Relaxed structures: Pm-3m TmTl(111) on P63/mmc V2GaC(0001)

1 cell of TmTl(111) on 3 of V2GaC(0001), with [1-10] along [1-100]; the film is strained by −3.8% and −3.8% in the plane and +6.3% along its normal. The learned potential PET-MAD placed the film on the substrate, for up to three pairs of terminations. DFT then relaxed up to 6 Å on each side of the interface, with the rest of the substrate held and the rest of the film rigid, and the same atoms of each slab alone.

The interface (6 C, 6 Ga, 6 Tl, 6 Tm and 12 V atoms), relaxed in r2SCAN+rVV10:
36
Lattice="0 5.0438 0 -4.368 -2.5219 0 0 0 40.32" pbc="T T F"
Ga -4.367 -0.835 7.433
Ga -1.455 -0.835 7.433
Ga -2.911 1.687 7.433
V -2.912 -1.679 9.518
V -1.456 0.843 9.518
V 0 3.365 9.518
C -2.914 0.003 10.619
C -0.002 0.003 10.619
C -1.458 2.525 10.619
V -1.457 -0.838 11.721
V -2.913 1.684 11.721
V -0.001 1.684 11.721
Ga -2.915 -1.682 13.806
Ga -1.462 0.841 13.806
Ga -0.003 3.366 13.807
V -1.463 -0.84 15.901
V -2.919 1.68 15.907
V -0.007 1.681 15.909
C -4.36 -2.513 17.02
C -2.939 0.012 17.022
C -1.467 2.504 17.025
V -2.914 -1.658 18.083
V -1.456 0.817 18.081
V -0.035 3.368 18.081
Tl -2.907 1.669 20.34
Tm -4.361 -0.859 20.907
Tl -1.461 4.18 22.325
Tm -2.915 1.661 23.457
Tl -0.014 1.654 24.527
Tm -1.469 4.178 25.74
Tl -2.925 1.656 26.878
Tm -0.015 1.656 28.073
Tl -1.471 4.179 29.24
Tm -2.931 1.656 30.475
Tl -0.019 1.654 31.855
Tm -1.475 4.179 32.625

The strained slab of Pm-3m TmTl(111) alone (6 Tl and 6 Tm atoms), relaxed in r2SCAN+rVV10:
12
Lattice="0 5.0438 0 -4.368 -2.5219 0 0 0 25.92" pbc="T T F"
Tl -2.95 1.644 6.826
Tm -0.034 1.65 7.896
Tl -1.491 4.171 8.795
Tm -2.942 1.658 10.198
Tl -0.037 1.644 11.271
Tm -1.486 4.178 12.415
Tl -2.942 1.656 13.553
Tm -0.032 1.656 14.748
Tl -1.488 4.179 15.914
Tm -2.948 1.656 17.149
Tl -0.036 1.654 18.53
Tm -1.492 4.179 19.299

The interface (6 C, 6 Ga, 6 Tl, 6 Tm and 12 V atoms), relaxed in r2SCAN+rVV10:
36
Lattice="0 5.0438 0 -4.368 -2.5219 0 0 0 38.4" pbc="T T F"
Ga -4.367 -0.835 6.542
Ga -1.455 -0.835 6.542
Ga -2.911 1.687 6.542
V -2.912 -1.679 8.626
V -1.456 0.843 8.626
V 0 3.365 8.626
C -2.914 0.003 9.727
C -0.002 0.003 9.727
C -1.458 2.525 9.727
V -1.457 -0.838 10.83
V -2.913 1.684 10.83
V -0.001 1.684 10.83
Ga -2.914 -1.679 12.912
Ga -1.457 0.844 12.914
Ga -0.001 3.364 12.914
V -1.458 -0.84 15.004
V -2.914 1.684 15.017
V -0.001 1.683 15.005
C -2.925 0.02 16.129
C -4.35 2.525 16.129
C -1.468 2.507 16.129
V -2.905 -1.653 17.196
V -1.443 0.822 17.194
V -0.032 3.362 17.195
Tl -4.363 -0.839 19.583
Tm -2.91 1.683 19.628
Tm -1.454 4.201 21.187
Tl -2.905 1.671 22.637
Tm -4.36 -0.849 23.521
Tl -1.434 4.211 24.812
Tm -2.89 1.689 25.95
Tl -4.346 -0.832 27.173
Tm -1.436 4.212 28.311
Tl -2.893 1.691 29.714
Tm -4.347 -0.83 30.741
Tl -1.434 4.213 31.736

The strained slab of Pm-3m TmTl(111) alone (6 Tl and 6 Tm atoms), relaxed in r2SCAN+rVV10:
12
Lattice="0 5.0438 0 -4.368 -2.5219 0 0 0 25.92" pbc="T T F"
Tm -2.902 1.652 6.902
Tl -4.361 -0.875 7.485
Tm -1.448 4.17 8.876
Tl -2.902 1.652 10.135
Tm -4.357 -0.869 11.21
Tl -1.437 4.188 12.378
Tm -2.893 1.666 13.515
Tl -4.349 -0.854 14.739
Tm -1.439 4.19 15.877
Tl -2.896 1.669 17.28
Tm -4.35 -0.853 18.307
Tl -1.437 4.19 19.302

The interface (6 C, 6 Ga, 6 Tl, 6 Tm and 12 V atoms), relaxed in r2SCAN+rVV10:
36
Lattice="0 5.0438 0 -4.368 -2.5219 0 0 0 38.4" pbc="T T F"
V -2.913 1.68 6.532
V -0.001 1.68 6.532
V -1.457 4.202 6.532
C -2.911 0 7.573
C -4.367 2.522 7.573
C -1.455 2.522 7.573
V -4.366 0.841 8.674
V -1.454 0.84 8.674
V -2.91 3.362 8.674
Ga -1.456 -0.841 10.773
Ga -2.912 1.681 10.773
Ga 0 1.681 10.773
V -2.911 -1.677 12.857
V -1.458 0.837 12.857
V -0.006 3.366 12.86
C -2.91 0.001 13.964
C -1.457 2.524 13.962
C -0.002 5.042 13.965
V -4.367 -0.84 15.038
V -2.908 1.68 15.048
V -1.454 4.201 15.082
Ga -2.911 -1.624 17.156
Ga -1.395 0.806 17.161
Ga -0.051 3.326 17.162
Tl -2.904 1.677 19.313
Tm -4.359 -0.839 19.916
Tl -1.456 4.202 21.447
Tm -2.916 1.685 22.459
Tl -0.007 1.681 23.6
Tm -1.461 -0.832 24.815
Tl -2.917 1.69 25.953
Tm -0.007 1.69 27.148
Tl -1.463 -0.831 28.314
Tm -2.923 1.69 29.55
Tl -0.011 1.688 30.93
Tm -1.467 -0.831 31.7
